Relaxed structures: LiSb3O4Cl2

In LiSb3O4Cl2, one Sb atom in 9 (site 1 of 3) was replaced by Mg or Bi. All runs used one cell of 30 atoms, in which the atoms and the lattice relaxed.

LiSb3O4Cl2 (Amm2), relaxed in r2SCAN:
{"group": "Amm2", "cell": {"a": 5.294, "b": 5.305, "c": 11.776}, "sites": [["Cl", "2a", 0, 0, 0.692], ["Cl", "2b", 0.5, 0, 0.1793], ["Li", "2a", 0, 0, 0.0031], ["O", "8f", 0.2557, 0.2433, 0.4346], ["Sb", "2a", 0, 0, 0.3428], ["Sb", "2b", 0.5, 0, 0.5294], ["Sb", "2b", 0.5, 0, 0.8448]]}

LiSb3O4Cl2 (Amm2), relaxed in r2SCAN+SOC:
{"group": "Amm2", "cell": {"a": 5.293, "b": 5.305, "c": 11.775}, "sites": [["Cl", "2a", 0, 0, 0.6918], ["Cl", "2b", 0.5, 0, 0.1791], ["Li", "2a", 0, 0, 0.0034], ["O", "8f", 0.2557, 0.2433, 0.4346], ["Sb", "2a", 0, 0, 0.3428], ["Sb", "2b", 0.5, 0, 0.5295], ["Sb", "2b", 0.5, 0, 0.8448]]}

Mg substituting for Sb (site 1 of 3) in LiSb3O4Cl2 (Amm2), 1 in 9, relaxed in r2SCAN:
30
Lattice="-5.3092 -5.2364 0 5.3062 -2.6152 5.9014 -5.3062 2.6152 5.9014" pbc="T T T"
O -3.944 -3.895 0.769
O -1.366 -1.341 0.769
Cl -7.75 -2.599 3.802
Cl -2.655 -2.618 3.81
Cl 2.441 -2.637 3.802
Cl 0 0 3.827
Sb -2.699 -5.234 5.606
Sb -2.61 -0.003 5.606
Li -5.33 -2.718 5.909
Li 0.021 -2.518 5.909
O -1.319 -6.517 6.713
O -6.731 -3.964 6.7
O -1.308 -3.979 6.685
O 1.36 -3.952 6.677
O -3.879 -3.927 6.653
O -6.669 -1.284 6.677
O -4.001 -1.257 6.685
O -1.431 -1.31 6.653
O 1.421 -1.272 6.7
O -3.99 1.28 6.713
Mg 0 0 7.607
Sb 0.012 -5.243 7.745
Sb -7.941 -2.664 7.735
Sb -2.655 -2.618 7.685
Sb 2.632 -2.572 7.735
Sb -5.321 0.007 7.745
Cl -5.316 -3.264 9.41
Cl 0.007 -1.972 9.41
Sb -2.655 -2.618 11.473
Li 0 0 11.66

Mg substituting for Sb (site 1 of 3) in LiSb3O4Cl2 (Amm2), 1 in 9, relaxed in PBEsol:
30
Lattice="-5.2842 -5.229 0 5.2825 -2.6129 5.7891 -5.2825 2.6129 5.7891" pbc="T T T"
O -3.932 -3.896 0.776
O -1.352 -1.333 0.776
Cl 0 0 3.631
Cl -2.642 -2.615 3.669
Sb -2.668 -5.23 5.48
Sb -2.616 0.001 5.48
Li -5.292 -2.683 5.84
Li 0.008 -2.546 5.84
O -3.875 -3.923 6.525
O -1.409 -1.306 6.525
O -1.312 -6.508 6.586
O -1.302 -3.964 6.558
O -6.68 -3.947 6.554
O 1.343 -3.944 6.557
O -6.627 -1.285 6.557
O -3.982 -1.265 6.558
O 1.396 -1.282 6.554
O -3.972 1.279 6.586
Mg 0 0 7.432
Sb -7.891 -2.663 7.637
Sb -2.642 -2.615 7.577
Sb 2.607 -2.566 7.637
Sb 0.011 -5.234 7.66
Sb -5.295 0.005 7.66
Cl -5.283 -3.028 9.205
Cl -0.001 -2.201 9.205
Cl -2.577 -5.21 9.441
Cl -2.707 -0.019 9.441
Sb -2.642 -2.615 11.25
Li 0 0 11.54

Mg substituting for Sb (site 1 of 3) in LiSb3O4Cl2 (Amm2), 1 in 9, relaxed in r2SCAN+SOC:
30
Lattice="-5.3084 -5.235 0 5.3056 -2.6148 5.9024 -5.3056 2.6148 5.9024" pbc="T T T"
O -3.943 -3.894 0.767
O -1.365 -1.341 0.767
Cl -7.745 -2.599 3.806
Cl -2.654 -2.618 3.814
Cl 2.437 -2.636 3.806
Cl 0 0 3.839
Sb -2.7 -5.232 5.607
Sb -2.608 -0.003 5.607
Li -5.33 -2.719 5.906
Li 0.022 -2.516 5.906
O -1.318 -6.515 6.713
O -6.73 -3.963 6.702
O -1.307 -3.978 6.686
O 1.361 -3.952 6.677
O -3.878 -3.926 6.655
O -6.669 -1.283 6.677
O -4.001 -1.257 6.686
O -1.431 -1.309 6.655
O 1.422 -1.272 6.702
O -3.99 1.28 6.713
Mg 0 0 7.611
Sb 0.013 -5.242 7.745
Sb -7.941 -2.663 7.736
Sb -2.654 -2.618 7.687
Sb 2.633 -2.572 7.736
Sb -5.321 0.007 7.745
Cl -5.315 -3.268 9.413
Cl 0.007 -1.967 9.413
Sb -2.654 -2.618 11.472
Li 0 0 11.655

Mg substituting for Sb (site 1 of 3) in LiSb3O4Cl2 (Amm2), 1 in 9, relaxed in HSE06:
30
Lattice="-5.2954 -5.2222 0 5.2924 -2.6081 5.9194 -5.2924 2.6081 5.9194" pbc="T T T"
O -3.933 -3.881 0.785
O -1.363 -1.341 0.785
Cl -2.648 -2.611 3.777
Cl 0 0 3.766
Sb -2.682 -5.219 5.631
Sb -2.613 -0.004 5.631
Li -5.316 -2.701 5.978
Li 0.021 -2.521 5.978
O -1.319 -6.496 6.739
O -6.721 -3.956 6.713
O -1.308 -3.975 6.713
O -3.859 -3.91 6.663
O 1.363 -3.943 6.712
O -6.659 -1.279 6.712
O -1.436 -1.312 6.663
O 1.425 -1.266 6.713
O -3.988 -1.247 6.713
O -3.976 1.274 6.739
Mg 0 0 7.621
Sb -2.648 -2.611 7.709
Sb 0.009 -5.235 7.779
Sb -7.917 -2.661 7.767
Sb 2.621 -2.561 7.767
Sb -5.304 0.012 7.779
Cl -5.304 -3.235 9.394
Cl 0.009 -1.988 9.394
Cl -2.446 -5.198 9.696
Cl -2.849 -0.024 9.696
Sb -2.648 -2.611 11.531
Li 0 0 11.762

Bi substituting for Sb (site 1 of 3) in LiSb3O4Cl2 (Amm2), 1 in 9, relaxed in r2SCAN:
30
Lattice="-5.3349 -5.3292 0 5.3243 -2.6539 5.9309 -5.3243 2.6539 5.9309" pbc="T T T"
Li 0 0 0.037
O -3.971 -3.962 0.759
O -1.364 -1.367 0.759
Cl 0 0 3.692
Cl -2.667 -2.665 3.802
Sb -2.677 -5.323 5.61
Sb -2.658 -0.006 5.61
Li -5.324 -2.704 5.947
Li -0.011 -2.625 5.947
O -1.336 -6.621 6.732
O -1.333 -4.05 6.71
O -6.762 -3.991 6.694
O -3.915 -3.998 6.677
O 1.37 -4.044 6.704
O -6.705 -1.285 6.704
O -4.002 -1.279 6.71
O -1.42 -1.331 6.677
O 1.427 -1.338 6.694
O -3.999 1.292 6.732
Sb -2.667 -2.665 7.732
Sb 0.001 -5.325 7.779
Sb -8.015 -2.675 7.763
Sb 2.68 -2.654 7.763
Sb -5.336 -0.004 7.779
Bi 0 0 7.978
Cl -5.333 -2.774 9.505
Cl -0.002 -2.555 9.505
Cl -2.803 -5.328 9.656
Cl -2.532 -0.001 9.656
Sb -2.667 -2.665 11.536

Bi substituting for Sb (site 1 of 3) in LiSb3O4Cl2 (Amm2), 1 in 9, relaxed in PBEsol:
30
Lattice="-5.3157 -5.3118 0 5.3089 -2.6491 5.8143 -5.3089 2.6491 5.8143" pbc="T T T"
Li 0 0 0.065
O -3.962 -3.955 0.749
O -1.354 -1.357 0.749
Cl 0 0 3.537
Cl -2.658 -2.656 3.665
Sb -2.658 -5.311 5.476
Sb -2.658 -0.001 5.476
Li -5.313 -2.677 5.851
Li -0.003 -2.635 5.851
O -3.915 -3.982 6.537
O -1.4 -1.33 6.537
O -1.331 -6.605 6.593
O -6.722 -3.977 6.552
O -1.328 -4.03 6.574
O 1.357 -4.024 6.57
O -6.673 -1.287 6.57
O -3.988 -1.282 6.574
O 1.406 -1.335 6.552
O -3.984 1.293 6.593
Sb -2.658 -2.656 7.617
Sb 0.006 -5.311 7.671
Sb -7.983 -2.661 7.652
Sb 2.667 -2.651 7.652
Sb -5.322 -0.001 7.671
Bi 0 0 7.824
Cl -5.313 -2.735 9.315
Cl -0.003 -2.577 9.315
Cl -2.762 -5.309 9.462
Cl -2.553 -0.002 9.462
Sb -2.658 -2.656 11.286

Bi substituting for Sb (site 1 of 3) in LiSb3O4Cl2 (Amm2), 1 in 9, relaxed in r2SCAN+SOC:
30
Lattice="-5.331 -5.3255 0 5.326 -2.6578 5.9284 -5.326 2.6578 5.9284" pbc="T T T"
Li 0 0 0.033
O -3.967 -3.959 0.762
O -1.364 -1.366 0.762
Cl 0 0 3.692
Cl -2.665 -2.663 3.799
Sb -2.671 -5.321 5.606
Sb -2.66 -0.004 5.606
Li -5.323 -2.7 5.939
Li -0.008 -2.626 5.939
O -1.332 -6.621 6.728
O -6.759 -3.987 6.689
O -3.912 -3.995 6.67
O -1.332 -4.05 6.708
O 1.372 -4.045 6.701
O -6.703 -1.281 6.701
O -3.999 -1.276 6.708
O -1.419 -1.33 6.67
O 1.428 -1.338 6.689
O -3.999 1.295 6.728
Sb -2.665 -2.663 7.731
Sb 0.005 -5.324 7.777
Sb -8.013 -2.669 7.76
Sb 2.682 -2.657 7.76
Sb -5.336 -0.001 7.777
Bi 0 0 7.97
Cl -5.329 -2.761 9.504
Cl -0.002 -2.565 9.504
Cl -2.795 -5.322 9.66
Cl -2.536 -0.004 9.66
Sb -2.665 -2.663 11.531

Bi substituting for Sb (site 1 of 3) in LiSb3O4Cl2 (Amm2), 1 in 9, relaxed in HSE06:
30
Lattice="-5.3217 -5.313 0 5.317 -2.6518 5.9794 -5.317 2.6518 5.9794" pbc="T T T"
Li 0 0 0.099
O -3.957 -3.947 0.778
O -1.365 -1.366 0.778
Cl 0 0 3.623
Cl -2.661 -2.657 3.771
Sb -2.662 -5.309 5.684
Sb -2.66 -0.004 5.684
Li -5.317 -2.69 6.063
Li -0.005 -2.623 6.063
O -3.898 -3.985 6.731
O -1.424 -1.328 6.731
O -1.33 -6.601 6.794
O -6.756 -3.98 6.753
O -1.33 -4.046 6.773
O 1.374 -4.041 6.767
O -6.696 -1.272 6.767
O -3.991 -1.267 6.773
O 1.435 -1.333 6.753
O -3.991 1.288 6.794
Sb 0.009 -5.316 7.845
Sb -7.999 -2.666 7.833
Sb -2.661 -2.657 7.794
Sb 2.677 -2.647 7.833
Sb -5.331 0.003 7.845
Bi 0 0 8.045
Cl -5.32 -2.763 9.515
Cl -0.001 -2.55 9.515
Cl -2.816 -5.31 9.692
Cl -2.506 -0.003 9.692
Sb -2.661 -2.657 11.661
